Relaxed structures from a DFT study of the aqueous cleavage of the Si-O bond of Si(CH3)3-OSi(OH)3 (a cluster model of a silylated oxide or low-k film) by HF with HCl; 3 further explicit waters, its parts already together

They can include metastable forms and fragments. Learned potentials proposed many of the starting structures.

The reactants' complex (3 C, 1 Cl, 1 F, 20 H, 7 O and 2 Si atoms, singlet), relaxed in B3LYP-D4 in a continuum of water:
34
pbc="F F F"
C 2.595 -0.512 1.449
Si 1.65 -0.703 -0.141
C 1.72 0.843 -1.172
C 2.213 -2.189 -1.111
O 0.032 -0.959 0.309
Si -1.288 -1.69 -0.302
O -1.599 -0.871 -1.702
O -1.08 -3.286 -0.58
O -2.526 -1.658 0.744
F 0.234 2.712 1.766
Cl -3.6 1.007 1.888
O -0.533 0.602 2.566
O -1.893 2.876 0.272
O -1.566 1.844 -1.972
H 2.253 0.368 2.016
H 3.668 -0.38 1.234
H 2.481 -1.402 2.088
H 1.283 1.697 -0.633
H 1.173 0.714 -2.12
H 2.768 1.089 -1.414
H 2.158 -3.109 -0.507
H 1.601 -2.332 -2.018
H 3.26 -2.054 -1.432
H -2.305 -1.198 -2.282
H -0.394 -3.576 -1.199
H -2.898 -0.8 1.064
H -0.316 -0.044 1.854
H -2.51 2.265 0.792
H -0.064 1.771 2.148
H -1.516 0.69 2.531
H -1.03 2.898 0.78
H -1.723 2.432 -0.68
H -1.538 0.859 -1.886
H -0.71 2.097 -2.352

The products' complex (3 C, 1 Cl, 1 F, 20 H, 7 O and 2 Si atoms, singlet), relaxed in B3LYP-D4 in a continuum of water:
34
pbc="F F F"
C -2.71 -1.226 -0.747
Si -1.8 -1.322 0.866
C -2.919 -1.569 2.323
C -0.36 -2.489 0.844
O 0.751 -0.268 -1.912
Si 0.297 1.264 -2.217
O -0.191 1.988 -0.806
O -0.885 1.252 -3.341
O 1.454 2.213 -2.854
F -1.128 0.199 1.087
Cl 3.995 2.352 -1.003
O 1.557 0.686 2.055
O 1.672 2.867 0.843
O 2.785 -0.427 -0.104
H -3.454 -0.414 -0.734
H -3.244 -2.175 -0.927
H -2.021 -1.062 -1.589
H -2.354 -1.526 3.269
H -3.402 -2.558 2.259
H -3.711 -0.803 2.352
H 0.32 -2.264 0.008
H -0.721 -3.525 0.725
H 0.209 -2.433 1.786
H -0.659 1.422 -0.16
H -1.684 0.731 -3.174
H 2.301 2.302 -2.354
H 0.618 0.44 1.969
H 3.368 -1.202 -0.111
H 2.022 0.136 1.374
H 1.647 1.981 1.437
H 0.919 2.715 0.192
H 2.513 2.797 0.285
H 1.47 -0.42 -1.249
H 3.342 0.335 -0.39
